Relaxed surfaces of Ni3PtSi4 (P21/m)

Miller indices refer to the conventional cell with roughly a = 5.3 Å, b = 3.4 Å, c = 11.5 Å, beta = 90.4°. A slab's termination, or an adsorbate's site, needn't be the most stable one. Unless it was free, the lattice is the bulk crystal's, which may come from another functional.

A (012) slab (18 Ni, 6 Pt and 24 Si atoms), relaxed in r2SCAN:
48
Lattice="5.2174 0 0 -0.056 13.298 0 0 0 22.1927" pbc="T T F"
Si 4.192 1.531 7.272
Si 3.414 5.02 7.322
Si 3.433 11.35 7.3
Si 4.274 8.203 7.485
Ni 2.58 2.925 8.099
Pt 5.155 12.803 8.064
Pt 5.142 3.561 8.163
Ni 5.169 6.259 8.214
Ni 2.569 9.48 8.24
Ni 2.647 0.164 8.323
Ni 2.651 6.881 8.473
Ni 5.113 10.107 8.466
Si 1.002 1.549 8.984
Si 1.645 4.93 9.064
Si 0.924 8.171 9.149
Si 1.674 11.448 9.082
Si 3.515 3.435 10.093
Si 4.062 13.283 10.127
Si 4.229 6.698 10.204
Si 3.508 9.897 10.205
Ni 2.562 1.424 10.88
Ni -0.005 4.742 10.922
Ni 2.548 7.993 11.015
Pt -0.015 11.341 11.014
Pt 5.176 1.957 11.179
Ni 2.613 5.305 11.177
Ni 5.166 8.555 11.27
Ni 2.6 11.874 11.313
Si 1.654 3.401 11.988
Si 0.932 6.6 11.989
Si 1.099 0.015 12.065
Si 1.647 9.863 12.1
Si 4.237 5.127 13.043
Si 3.488 1.85 13.111
Si 3.517 8.368 13.128
Si 4.16 11.749 13.209
Ni 0.048 3.191 13.727
Ni 2.511 6.417 13.719
Ni 2.514 13.134 13.869
Ni 2.593 3.818 13.953
Ni -0.007 7.039 13.979
Pt 0.019 9.736 14.03
Pt 0.007 0.495 14.128
Ni 2.582 10.373 14.094
Si 0.888 5.095 14.707
Si 1.728 1.948 14.892
Si 1.747 8.278 14.871
Si 0.969 11.767 14.921

A (012) slab with H added as an adsorbate (1 H, 18 Ni, 6 Pt and 24 Si atoms), relaxed in r2SCAN with the first 28 atoms held:
49
Lattice="5.2174 0 0 -0.056 13.298 0 0 0 22.1927" pbc="T T F"
Si 4.192 1.531 6.022
Si 3.414 5.02 6.072
Si 3.433 11.35 6.05
Si 4.274 8.203 6.235
Ni 2.58 2.925 6.849
Pt 5.155 12.803 6.814
Pt 5.142 3.561 6.913
Ni 5.169 6.259 6.964
Ni 2.569 9.48 6.99
Ni 2.647 0.164 7.073
Ni 2.651 6.881 7.223
Ni 5.113 10.107 7.216
Si 1.002 1.549 7.734
Si 1.645 4.93 7.814
Si 1.674 11.448 7.832
Si 0.924 8.171 7.899
Si 3.515 3.435 8.843
Si 4.062 13.283 8.877
Si 4.229 6.698 8.954
Si 3.508 9.897 8.955
Ni 2.562 1.424 9.63
Ni -0.005 4.742 9.672
Ni 2.548 7.993 9.765
Pt -0.015 11.341 9.764
Pt 5.176 1.957 9.929
Ni 2.613 5.305 9.927
Ni 5.166 8.555 10.02
Ni 2.6 11.874 10.063
Si 1.653 3.399 10.738
Si 0.925 6.6 10.719
Si 1.104 0.017 10.817
Si 1.65 9.865 10.821
Si 4.251 5.12 11.793
Si 3.499 1.848 11.862
Si 3.505 8.382 11.921
Si 4.187 11.746 11.965
Ni 2.515 6.41 12.414
Ni 0.056 3.19 12.494
Ni 2.526 13.13 12.618
Ni 2.596 3.82 12.699
Ni -0.013 7.034 12.713
Pt 0.043 9.724 12.803
Ni 2.592 10.388 12.796
Pt 0.017 0.491 12.889
Si 0.912 5.125 13.448
Si 1.743 1.945 13.633
Si 1.722 8.227 13.657
Si 0.984 11.747 13.656
H 2.148 8.218 15.081

A (012) slab with S added as an adsorbate (18 Ni, 6 Pt, 1 S and 24 Si atoms), relaxed in r2SCAN with the first 28 atoms held:
49
Lattice="5.2174 0 0 -0.056 13.298 0 0 0 22.1927" pbc="T T F"
Si 4.192 1.531 6.022
Si 3.414 5.02 6.072
Si 3.433 11.35 6.05
Si 4.274 8.203 6.235
Ni 2.58 2.925 6.849
Pt 5.155 12.803 6.814
Pt 5.142 3.561 6.913
Ni 5.169 6.259 6.964
Ni 2.569 9.48 6.99
Ni 2.647 0.164 7.073
Ni 2.651 6.881 7.223
Ni 5.113 10.107 7.216
Si 1.002 1.549 7.734
Si 1.645 4.93 7.814
Si 1.674 11.448 7.832
Si 0.924 8.171 7.899
Si 3.515 3.435 8.843
Si 4.062 13.283 8.877
Si 4.229 6.698 8.954
Si 3.508 9.897 8.955
Ni 2.562 1.424 9.63
Ni -0.005 4.742 9.672
Ni 2.548 7.993 9.765
Pt -0.015 11.341 9.764
Pt 5.176 1.957 9.929
Ni 2.613 5.305 9.927
Ni 5.166 8.555 10.02
Ni 2.6 11.874 10.063
Si 1.656 3.395 10.75
Si 0.904 6.597 10.679
Si 1.106 0.015 10.823
Si 1.663 9.876 10.861
Si 4.253 5.088 11.784
Si 3.512 1.857 11.873
Si 3.478 8.41 11.891
Si 4.126 11.723 11.976
Ni 2.523 6.424 12.282
Ni 0.062 3.22 12.583
Ni 5.131 7.043 12.633
Ni 2.516 13.143 12.647
Ni 2.605 3.803 12.724
Pt 0.034 9.722 12.782
Pt 0.01 0.481 12.894
Ni 2.577 10.314 12.931
Si 0.998 5.191 13.455
Si 1.749 1.929 13.634
Si 1.664 8.082 13.633
Si 0.961 11.742 13.649
S 0.476 6.651 14.992

A (012) slab with S added as an adsorbate (18 Ni, 6 Pt, 1 S and 24 Si atoms), relaxed in r2SCAN with the first 28 atoms held:
49
Lattice="5.2174 0 0 -0.056 13.298 0 0 0 22.1927" pbc="T T F"
Si 4.192 1.531 6.022
Si 3.414 5.02 6.072
Si 3.433 11.35 6.05
Si 4.274 8.203 6.235
Ni 2.58 2.925 6.849
Pt 5.155 12.803 6.814
Pt 5.142 3.561 6.913
Ni 5.169 6.259 6.964
Ni 2.569 9.48 6.99
Ni 2.647 0.164 7.073
Ni 2.651 6.881 7.223
Ni 5.113 10.107 7.216
Si 1.002 1.549 7.734
Si 1.645 4.93 7.814
Si 1.674 11.448 7.832
Si 0.924 8.171 7.899
Si 3.515 3.435 8.843
Si 4.062 13.283 8.877
Si 4.229 6.698 8.954
Si 3.508 9.897 8.955
Ni 2.562 1.424 9.63
Ni -0.005 4.742 9.672
Ni 2.548 7.993 9.765
Pt -0.015 11.341 9.764
Pt 5.176 1.957 9.929
Ni 2.613 5.305 9.927
Ni 5.166 8.555 10.02
Ni 2.6 11.874 10.063
Si 1.654 3.394 10.737
Si 0.927 6.597 10.743
Si 1.15 0.025 10.86
Si 1.664 9.874 10.876
Si 4.214 5.098 11.795
Si 3.448 1.809 11.872
Si 3.497 8.343 11.889
Si 4.116 11.733 11.876
Ni 0.02 3.155 12.459
Ni 2.49 6.39 12.472
Ni 2.573 3.784 12.71
Ni 5.183 7.009 12.728
Pt 0.003 9.735 12.756
Ni 2.517 13.11 12.774
Pt 5.198 0.452 12.877
Ni 2.591 10.339 12.922
Si 0.861 5.054 13.457
Si 1.694 8.249 13.607
Si 1.677 1.923 13.651
Si 0.718 11.723 13.854
S 2.627 11.777 14.73

A (012) slab with S added as an adsorbate (18 Ni, 6 Pt, 1 S and 24 Si atoms), relaxed in r2SCAN with the first 28 atoms held:
49
Lattice="5.2174 0 0 -0.056 13.298 0 0 0 22.1927" pbc="T T F"
Si 4.192 1.531 6.022
Si 3.414 5.02 6.072
Si 3.433 11.35 6.05
Si 4.274 8.203 6.235
Ni 2.58 2.925 6.849
Pt 5.155 12.803 6.814
Pt 5.142 3.561 6.913
Ni 5.169 6.259 6.964
Ni 2.569 9.48 6.99
Ni 2.647 0.164 7.073
Ni 2.651 6.881 7.223
Ni 5.113 10.107 7.216
Si 1.002 1.549 7.734
Si 1.645 4.93 7.814
Si 1.674 11.448 7.832
Si 0.924 8.171 7.899
Si 3.515 3.435 8.843
Si 4.062 13.283 8.877
Si 4.229 6.698 8.954
Si 3.508 9.897 8.955
Ni 2.562 1.424 9.63
Ni -0.005 4.742 9.672
Ni 2.548 7.993 9.765
Pt -0.015 11.341 9.764
Pt 5.176 1.957 9.929
Ni 2.613 5.305 9.927
Ni 5.166 8.555 10.02
Ni 2.6 11.874 10.063
Si 1.679 3.39 10.669
Si 1.107 0.013 10.842
Si 0.921 6.612 10.76
Si 1.653 9.866 10.857
Si 4.27 5.184 11.78
Si 3.484 1.83 11.857
Si 3.55 8.332 11.895
Si 4.14 11.749 11.974
Ni 0.028 3.213 12.315
Ni 2.495 6.409 12.47
Ni 2.649 3.848 12.597
Ni 2.513 13.174 12.715
Ni 0.025 6.981 12.83
Pt 0.022 9.726 12.791
Pt 5.209 0.478 12.924
Ni 2.582 10.354 12.872
Si 0.909 4.945 13.523
Si 1.59 2.085 13.568
Si 1.762 8.261 13.601
Si 0.955 11.757 13.672
S 2.151 3.664 14.976

A (012) slab with S added as an adsorbate (18 Ni, 6 Pt, 1 S and 24 Si atoms), relaxed in r2SCAN with the first 28 atoms held:
49
Lattice="5.2174 0 0 -0.056 13.298 0 0 0 22.1927" pbc="T T F"
Si 4.192 1.531 6.022
Si 3.414 5.02 6.072
Si 3.433 11.35 6.05
Si 4.274 8.203 6.235
Ni 2.58 2.925 6.849
Pt 5.155 12.803 6.814
Pt 5.142 3.561 6.913
Ni 5.169 6.259 6.964
Ni 2.569 9.48 6.99
Ni 2.647 0.164 7.073
Ni 2.651 6.881 7.223
Ni 5.113 10.107 7.216
Si 1.002 1.549 7.734
Si 1.645 4.93 7.814
Si 1.674 11.448 7.832
Si 0.924 8.171 7.899
Si 3.515 3.435 8.843
Si 4.062 13.283 8.877
Si 4.229 6.698 8.954
Si 3.508 9.897 8.955
Ni 2.562 1.424 9.63
Ni -0.005 4.742 9.672
Ni 2.548 7.993 9.765
Pt -0.015 11.341 9.764
Pt 5.176 1.957 9.929
Ni 2.613 5.305 9.927
Ni 5.166 8.555 10.02
Ni 2.6 11.874 10.063
Si 1.663 3.395 10.741
Si 0.935 6.602 10.743
Si 1.07 0.005 10.84
Si 1.648 9.867 10.86
Si 4.236 5.11 11.797
Si 3.523 1.821 11.861
Si 3.525 8.368 11.881
Si 4.159 11.726 11.962
Ni 0.064 3.177 12.49
Ni 2.521 6.408 12.475
Ni 2.504 13.115 12.593
Ni 2.599 3.792 12.715
Ni 0 7.025 12.738
Pt 0.027 9.731 12.786
Pt 5.213 0.452 12.918
Ni 2.579 10.352 12.874
Si 0.897 5.085 13.438
Si 1.763 1.878 13.587
Si 1.755 8.286 13.598
Si 1.015 11.715 13.838
S 0.126 12.645 15.421

A (012) slab (18 Ni, 6 Pt and 24 Si atoms), relaxed in HSE06+D4 with the first 28 atoms held:
48
Lattice="5.2174 0 0 -0.056 13.298 0 0 0 22.1927" pbc="T T F"
Si 4.192 1.531 6.022
Si 3.414 5.02 6.072
Si 3.433 11.35 6.05
Si 4.274 8.203 6.235
Ni 2.58 2.925 6.849
Pt 5.155 12.803 6.814
Pt 5.142 3.561 6.913
Ni 5.169 6.259 6.964
Ni 2.569 9.48 6.99
Ni 2.647 0.164 7.073
Ni 2.651 6.881 7.223
Ni 5.113 10.107 7.216
Si 1.002 1.549 7.734
Si 1.645 4.93 7.814
Si 1.674 11.448 7.832
Si 0.924 8.171 7.899
Si 3.515 3.435 8.843
Si 4.062 13.283 8.877
Si 4.229 6.698 8.954
Si 3.508 9.897 8.955
Ni 2.562 1.424 9.63
Ni -0.005 4.742 9.672
Ni 2.548 7.993 9.765
Pt -0.015 11.341 9.764
Pt 5.176 1.957 9.929
Ni 2.613 5.305 9.927
Ni 5.166 8.555 10.02
Ni 2.6 11.874 10.063
Si 1.091 0.009 10.737
Si 1.653 3.407 10.688
Si 0.932 6.604 10.678
Si 1.651 9.863 10.791
Si 4.209 5.153 11.714
Si 3.488 1.887 11.785
Si 3.536 8.398 11.799
Si 4.141 11.784 11.904
Ni 0.038 3.226 12.417
Ni 2.515 6.462 12.397
Ni 2.512 13.181 12.531
Ni 2.598 3.843 12.643
Ni -0.018 7.073 12.657
Pt 0.02 9.771 12.693
Pt 0.001 0.535 12.779
Ni 2.584 10.408 12.772
Si 0.887 5.132 13.297
Si 1.727 1.971 13.531
Si 1.742 8.32 13.491
Si 0.975 11.807 13.512

A (012) slab with H added as an adsorbate (1 H, 18 Ni, 6 Pt and 24 Si atoms), relaxed in HSE06+D4 with the first 28 atoms held:
49
Lattice="5.2174 0 0 -0.056 13.298 0 0 0 22.1927" pbc="T T F"
Si 4.192 1.531 6.022
Si 3.414 5.02 6.072
Si 3.433 11.35 6.05
Si 4.274 8.203 6.235
Ni 2.58 2.925 6.849
Pt 5.155 12.803 6.814
Pt 5.142 3.561 6.913
Ni 5.169 6.259 6.964
Ni 2.569 9.48 6.99
Ni 2.647 0.164 7.073
Ni 2.651 6.881 7.223
Ni 5.113 10.107 7.216
Si 1.002 1.549 7.734
Si 1.645 4.93 7.814
Si 1.674 11.448 7.832
Si 0.924 8.171 7.899
Si 3.515 3.435 8.843
Si 4.062 13.283 8.877
Si 4.229 6.698 8.954
Si 3.508 9.897 8.955
Ni 2.562 1.424 9.63
Ni -0.005 4.742 9.672
Ni 2.548 7.993 9.765
Pt -0.015 11.341 9.764
Pt 5.176 1.957 9.929
Ni 2.613 5.305 9.927
Ni 5.166 8.555 10.02
Ni 2.6 11.874 10.063
Si 1.093 0.012 10.74
Si 1.649 3.409 10.689
Si 0.929 6.61 10.662
Si 1.653 9.86 10.764
Si 4.221 5.155 11.716
Si 3.499 1.883 11.787
Si 3.512 8.409 11.845
Si 4.16 11.779 11.91
Ni 0.04 3.229 12.433
Ni 2.518 6.455 12.356
Ni 2.518 13.18 12.535
Ni 2.6 3.842 12.642
Ni -0.024 7.07 12.645
Pt 0.044 9.757 12.702
Ni 2.591 10.415 12.729
Pt 0.006 0.525 12.797
Si 0.906 5.161 13.287
Si 1.736 1.967 13.507
Si 0.983 11.779 13.501
Si 1.72 8.274 13.557
H 2.134 8.278 14.986

A (012) slab with S added as an adsorbate (18 Ni, 6 Pt, 1 S and 24 Si atoms), relaxed in HSE06+D4 with the first 28 atoms held:
49
Lattice="5.2174 0 0 -0.056 13.298 0 0 0 22.1927" pbc="T T F"
Si 4.192 1.531 6.022
Si 3.414 5.02 6.072
Si 3.433 11.35 6.05
Si 4.274 8.203 6.235
Ni 2.58 2.925 6.849
Pt 5.155 12.803 6.814
Pt 5.142 3.561 6.913
Ni 5.169 6.259 6.964
Ni 2.569 9.48 6.99
Ni 2.647 0.164 7.073
Ni 2.651 6.881 7.223
Ni 5.113 10.107 7.216
Si 1.002 1.549 7.734
Si 1.645 4.93 7.814
Si 1.674 11.448 7.832
Si 0.924 8.171 7.899
Si 3.515 3.435 8.843
Si 4.062 13.283 8.877
Si 4.229 6.698 8.954
Si 3.508 9.897 8.955
Ni 2.562 1.424 9.63
Ni -0.005 4.742 9.672
Ni 2.548 7.993 9.765
Pt -0.015 11.341 9.764
Pt 5.176 1.957 9.929
Ni 2.613 5.305 9.927
Ni 5.166 8.555 10.02
Ni 2.6 11.874 10.063
Si 0.907 6.604 10.625
Si 1.097 0.012 10.747
Si 1.648 3.411 10.702
Si 1.665 9.872 10.797
Si 4.234 5.116 11.712
Si 3.516 1.905 11.803
Si 3.488 8.451 11.817
Si 4.105 11.755 11.926
Ni 2.533 6.471 12.199
Ni 0.048 3.27 12.535
Ni 5.111 7.079 12.561
Ni 2.517 13.198 12.568
Ni 2.603 3.843 12.666
Pt 0.041 9.753 12.699
Pt 0.005 0.517 12.804
Ni 2.586 10.341 12.864
Si 0.997 5.25 13.333
Si 1.742 1.969 13.498
Si 1.649 8.107 13.507
Si 0.98 11.776 13.473
S 0.508 6.705 14.884

A (012) slab with O2H added as an adsorbate (1 H, 36 Ni, 2 O, 12 Pt and 48 Si atoms), relaxed in RPBE with the first 48 atoms held:
99
Lattice="10.6131 0 0 -0.0538 13.492 0 0 0 22.275" pbc="T T F"
Si 4.269 1.537 6.014
Si 9.576 1.537 6.014
Si 3.494 11.513 6.048
Si 8.801 11.513 6.048
Si 3.478 5.068 6.064
Si 8.784 5.068 6.064
Si 4.346 8.306 6.235
Si 9.653 8.306 6.235
Pt 5.246 12.976 6.823
Pt 10.553 12.976 6.823
Ni 2.624 2.941 6.856
Ni 7.931 2.941 6.856
Pt 5.231 3.596 6.918
Pt 10.538 3.596 6.918
Ni 5.26 6.329 6.969
Ni 10.566 6.329 6.969
Ni 2.611 9.604 6.993
Ni 7.917 9.604 6.993
Ni 2.691 0.157 7.083
Ni 7.998 0.157 7.083
Ni 2.692 6.965 7.229
Ni 7.999 6.965 7.229
Ni 5.204 10.246 7.218
Ni 10.511 10.246 7.218
Si 1.01 1.558 7.752
Si 6.317 1.558 7.752
Si 1.674 4.98 7.826
Si 6.98 4.98 7.826
Si 0.94 8.279 7.919
Si 6.246 8.279 7.919
Si 1.703 11.608 7.853
Si 7.01 11.608 7.853
Si 3.581 3.478 8.873
Si 8.887 3.478 8.873
Si 4.143 13.474 8.909
Si 9.45 13.474 8.909
Si 4.301 6.796 8.985
Si 9.608 6.796 8.985
Si 3.573 10.047 8.985
Si 8.88 10.047 8.985
Ni 2.607 1.436 9.665
Ni 7.913 1.436 9.665
Ni -0.001 4.809 9.708
Ni 5.306 4.809 9.708
Ni 2.592 8.111 9.806
Ni 7.898 8.111 9.806
Pt -0.013 11.508 9.807
Pt 5.293 11.508 9.807
Pt 5.263 1.982 9.968
Pt 10.574 1.984 9.965
Ni 2.659 5.381 9.967
Ni 7.965 5.378 9.971
Ni 5.253 8.682 10.068
Ni 10.56 8.681 10.066
Ni 2.645 12.053 10.098
Ni 7.949 12.056 10.104
Si 1.68 3.446 10.794
Si 6.982 3.441 10.794
Si 0.955 6.696 10.8
Si 6.259 6.695 10.796
Si 1.119 0.019 10.854
Si 6.409 0.013 10.867
Si 1.677 10.012 10.896
Si 6.978 10.016 10.901
Si 3.548 1.873 11.921
Si 8.85 1.88 11.92
Si 4.31 5.202 11.863
Si 9.62 5.206 11.863
Si 3.575 8.503 11.948
Si 8.883 8.504 11.953
Si 4.217 11.93 12.031
Si 9.54 11.924 12.026
Ni 0.047 3.236 12.556
Ni 5.351 3.236 12.566
Ni 2.562 6.516 12.566
Ni 7.865 6.519 12.554
Ni 2.541 13.334 12.728
Ni 7.861 13.325 12.687
Ni 2.641 3.876 12.792
Ni 7.946 3.882 12.786
Ni -0.006 7.152 12.817
Ni 5.297 7.154 12.812
Pt 0.02 9.895 12.844
Pt 5.322 9.89 12.844
Pt 0.006 0.498 12.926
Ni 2.615 10.537 12.928
Ni 7.928 10.546 12.922
Pt 5.306 0.505 12.957
Si 6.21 5.176 13.55
Si 0.906 5.171 13.551
Si 1.765 1.948 13.705
Si 7.064 1.964 13.721
Si 1.771 8.438 13.691
Si 7.076 8.423 13.709
Si 0.975 11.933 13.844
Si 6.28 11.945 13.764
O 0.672 12.168 15.504
O 0.822 10.893 16.279
H 1.467 11.207 16.943

A (012) slab with S added as an adsorbate (36 Ni, 12 Pt, 1 S and 48 Si atoms), relaxed in RPBE with the first 48 atoms held:
97
Lattice="10.6131 0 0 -0.0538 13.492 0 0 0 22.275" pbc="T T F"
Si 4.269 1.537 6.014
Si 9.576 1.537 6.014
Si 3.494 11.513 6.048
Si 8.801 11.513 6.048
Si 3.478 5.068 6.064
Si 8.784 5.068 6.064
Si 4.346 8.306 6.235
Si 9.653 8.306 6.235
Pt 5.246 12.976 6.823
Pt 10.553 12.976 6.823
Ni 2.624 2.941 6.856
Ni 7.931 2.941 6.856
Pt 5.231 3.596 6.918
Pt 10.538 3.596 6.918
Ni 5.26 6.329 6.969
Ni 10.566 6.329 6.969
Ni 2.611 9.604 6.993
Ni 7.917 9.604 6.993
Ni 2.691 0.157 7.083
Ni 7.998 0.157 7.083
Ni 2.692 6.965 7.229
Ni 7.999 6.965 7.229
Ni 5.204 10.246 7.218
Ni 10.511 10.246 7.218
Si 1.01 1.558 7.752
Si 6.317 1.558 7.752
Si 1.674 4.98 7.826
Si 6.98 4.98 7.826
Si 0.94 8.279 7.919
Si 6.246 8.279 7.919
Si 1.703 11.608 7.853
Si 7.01 11.608 7.853
Si 3.581 3.478 8.873
Si 8.887 3.478 8.873
Si 4.143 13.474 8.909
Si 9.45 13.474 8.909
Si 4.301 6.796 8.985
Si 9.608 6.796 8.985
Si 3.573 10.047 8.985
Si 8.88 10.047 8.985
Ni 2.607 1.436 9.665
Ni 7.913 1.436 9.665
Ni -0.001 4.809 9.708
Ni 5.306 4.809 9.708
Ni 2.592 8.111 9.806
Ni 7.898 8.111 9.806
Pt -0.013 11.508 9.807
Pt 5.293 11.508 9.807
Ni 7.97 5.366 9.95
Pt 5.264 1.993 9.985
Pt 10.574 1.985 9.972
Ni 2.657 5.372 9.959
Ni 10.563 8.69 10.048
Ni 5.262 8.698 10.062
Ni 2.648 12.055 10.114
Ni 7.95 12.073 10.078
Si 6.23 6.695 10.737
Si 1.682 3.441 10.8
Si 6.987 3.436 10.807
Si 0.948 6.697 10.765
Si 1.109 0.015 10.867
Si 6.422 0.022 10.877
Si 1.661 10.021 10.903
Si 7.01 10.036 10.918
Si 9.644 5.19 11.841
Si 3.578 1.901 11.947
Si 8.86 1.883 11.923
Si 4.311 5.187 11.863
Si 3.544 8.551 11.938
Si 8.887 8.541 11.965
Si 4.249 11.941 12.026
Si 9.516 11.908 12.041
Ni 7.895 6.54 12.355
Ni 2.548 6.531 12.49
Ni 0.054 3.24 12.57
Ni 5.368 3.289 12.676
Ni 5.205 7.166 12.726
Ni 2.566 13.342 12.694
Ni 7.87 13.338 12.717
Ni 2.64 3.889 12.796
Ni 7.962 3.882 12.8
Ni -0.005 7.166 12.774
Pt 5.348 9.889 12.845
Pt 0.027 9.891 12.879
Ni 2.63 10.562 12.911
Pt 0.003 0.504 12.954
Pt 5.325 0.522 12.974
Ni 7.939 10.49 13.015
Si 0.914 5.203 13.545
Si 6.331 5.297 13.535
Si 1.76 1.972 13.715
Si 7.092 1.972 13.743
Si 6.996 8.231 13.706
Si 1.772 8.403 13.718
Si 6.289 11.939 13.747
Si 0.982 11.95 13.762
S 5.891 6.754 15.133

A (012) slab with S added as an adsorbate (36 Ni, 12 Pt, 1 S and 48 Si atoms), relaxed in RPBE with the first 48 atoms held:
97
Lattice="10.6131 0 0 -0.0538 13.492 0 0 0 22.275" pbc="T T F"
Si 4.269 1.537 6.014
Si 9.576 1.537 6.014
Si 3.494 11.513 6.048
Si 8.801 11.513 6.048
Si 3.478 5.068 6.064
Si 8.784 5.068 6.064
Si 4.346 8.306 6.235
Si 9.653 8.306 6.235
Pt 5.246 12.976 6.823
Pt 10.553 12.976 6.823
Ni 2.624 2.941 6.856
Ni 7.931 2.941 6.856
Pt 5.231 3.596 6.918
Pt 10.538 3.596 6.918
Ni 5.26 6.329 6.969
Ni 10.566 6.329 6.969
Ni 2.611 9.604 6.993
Ni 7.917 9.604 6.993
Ni 2.691 0.157 7.083
Ni 7.998 0.157 7.083
Ni 2.692 6.965 7.229
Ni 7.999 6.965 7.229
Ni 5.204 10.246 7.218
Ni 10.511 10.246 7.218
Si 1.01 1.558 7.752
Si 6.317 1.558 7.752
Si 1.674 4.98 7.826
Si 6.98 4.98 7.826
Si 0.94 8.279 7.919
Si 6.246 8.279 7.919
Si 1.703 11.608 7.853
Si 7.01 11.608 7.853
Si 3.581 3.478 8.873
Si 8.887 3.478 8.873
Si 4.143 13.474 8.909
Si 9.45 13.474 8.909
Si 4.301 6.796 8.985
Si 9.608 6.796 8.985
Si 3.573 10.047 8.985
Si 8.88 10.047 8.985
Ni 2.607 1.436 9.665
Ni 7.913 1.436 9.665
Ni -0.001 4.809 9.708
Ni 5.306 4.809 9.708
Ni 2.592 8.111 9.806
Ni 7.898 8.111 9.806
Pt -0.013 11.508 9.807
Pt 5.293 11.508 9.807
Pt 5.257 1.979 9.965
Pt 10.577 1.968 9.975
Ni 2.658 5.377 9.967
Ni 7.961 5.376 9.968
Ni 5.247 8.678 10.064
Ni 10.57 8.683 10.092
Ni 2.643 12.062 10.096
Ni 7.939 12.059 10.08
Si 1.683 3.433 10.794
Si 6.978 3.436 10.789
Si 0.954 6.692 10.802
Si 6.252 6.691 10.795
Si 1.159 0.021 10.935
Si 6.412 0.02 10.857
Si 1.692 10.035 10.945
Si 6.974 10.01 10.897
Si 3.519 1.842 11.948
Si 8.847 1.863 11.913
Si 4.295 5.189 11.871
Si 9.612 5.192 11.851
Si 8.879 8.499 11.947
Si 3.562 8.486 11.971
Si 4.213 11.912 11.984
Si 9.519 11.92 11.969
Ni 0.03 3.221 12.542
Ni 7.861 6.509 12.542
Ni 5.34 3.22 12.553
Ni 2.541 6.499 12.56
Ni 7.852 13.315 12.685
Ni 2.625 3.855 12.799
Ni 7.941 3.87 12.779
Ni 5.293 7.141 12.811
Ni 10.579 7.136 12.811
Pt 5.322 9.876 12.831
Pt 5.309 0.491 12.939
Pt 0.002 9.904 12.872
Ni 7.923 10.54 12.916
Ni 2.572 13.314 12.863
Pt 10.586 0.471 12.984
Ni 2.644 10.504 13.019
Si 6.203 5.161 13.537
Si 0.885 5.152 13.559
Si 1.707 1.953 13.738
Si 7.054 1.961 13.712
Si 1.723 8.393 13.707
Si 7.073 8.41 13.698
Si 6.269 11.93 13.743
Si 0.723 11.918 14.004
S 2.681 11.969 14.834

A (012) slab with S added as an adsorbate (36 Ni, 12 Pt, 1 S and 48 Si atoms), relaxed in RPBE with the first 48 atoms held:
97
Lattice="10.6131 0 0 -0.0538 13.492 0 0 0 22.275" pbc="T T F"
Si 4.269 1.537 6.014
Si 9.576 1.537 6.014
Si 3.494 11.513 6.048
Si 8.801 11.513 6.048
Si 3.478 5.068 6.064
Si 8.784 5.068 6.064
Si 4.346 8.306 6.235
Si 9.653 8.306 6.235
Pt 5.246 12.976 6.823
Pt 10.553 12.976 6.823
Ni 2.624 2.941 6.856
Ni 7.931 2.941 6.856
Pt 5.231 3.596 6.918
Pt 10.538 3.596 6.918
Ni 5.26 6.329 6.969
Ni 10.566 6.329 6.969
Ni 2.611 9.604 6.993
Ni 7.917 9.604 6.993
Ni 2.691 0.157 7.083
Ni 7.998 0.157 7.083
Ni 2.692 6.965 7.229
Ni 7.999 6.965 7.229
Ni 5.204 10.246 7.218
Ni 10.511 10.246 7.218
Si 1.01 1.558 7.752
Si 6.317 1.558 7.752
Si 1.674 4.98 7.826
Si 6.98 4.98 7.826
Si 0.94 8.279 7.919
Si 6.246 8.279 7.919
Si 1.703 11.608 7.853
Si 7.01 11.608 7.853
Si 3.581 3.478 8.873
Si 8.887 3.478 8.873
Si 4.143 13.474 8.909
Si 9.45 13.474 8.909
Si 4.301 6.796 8.985
Si 9.608 6.796 8.985
Si 3.573 10.047 8.985
Si 8.88 10.047 8.985
Ni 2.607 1.436 9.665
Ni 7.913 1.436 9.665
Ni -0.001 4.809 9.708
Ni 5.306 4.809 9.708
Ni 2.592 8.111 9.806
Ni 7.898 8.111 9.806
Pt -0.013 11.508 9.807
Pt 5.293 11.508 9.807
Pt 10.57 1.962 9.948
Pt 5.257 1.979 9.964
Ni 2.657 5.402 9.967
Ni 7.954 5.384 9.967
Ni 5.248 8.678 10.076
Ni 10.564 8.697 10.052
Ni 2.639 12.061 10.082
Ni 7.954 12.059 10.118
Si 1.735 3.41 10.675
Si 6.977 3.434 10.775
Si 0.947 6.726 10.818
Si 6.256 6.696 10.804
Si 1.117 0.019 10.912
Si 6.41 0.023 10.859
Si 1.681 10.024 10.905
Si 6.98 10.011 10.898
Si 8.866 1.876 11.9
Si 4.298 5.242 11.864
Si 9.603 5.307 11.852
Si 3.473 1.869 12.017
Si 3.568 8.484 11.972
Si 8.908 8.515 11.953
Si 4.254 11.908 12.016
Si 9.577 11.993 12.036
Ni 0.013 3.335 12.282
Ni 5.32 3.248 12.53
Ni 2.515 6.516 12.621
Ni 7.854 6.551 12.579
Ni 2.601 13.26 12.649
Ni 2.613 3.889 12.677
Ni 7.954 3.916 12.738
Ni 7.866 13.353 12.683
Ni 5.306 7.164 12.828
Pt 5.304 0.531 12.934
Ni -0.004 7.144 12.895
Pt 0.021 9.921 12.865
Pt 5.33 9.889 12.855
Ni 2.633 10.52 12.94
Ni 7.942 10.58 12.901
Pt 0.071 0.58 13.044
Si 6.202 5.168 13.53
Si 0.89 5.09 13.635
Si 7.059 2.004 13.676
Si 1.764 8.433 13.718
Si 7.097 8.453 13.713
Si 1.024 11.99 13.733
Si 6.282 11.972 13.744
Si 1.248 2.491 13.988
S 0.907 4.006 15.572
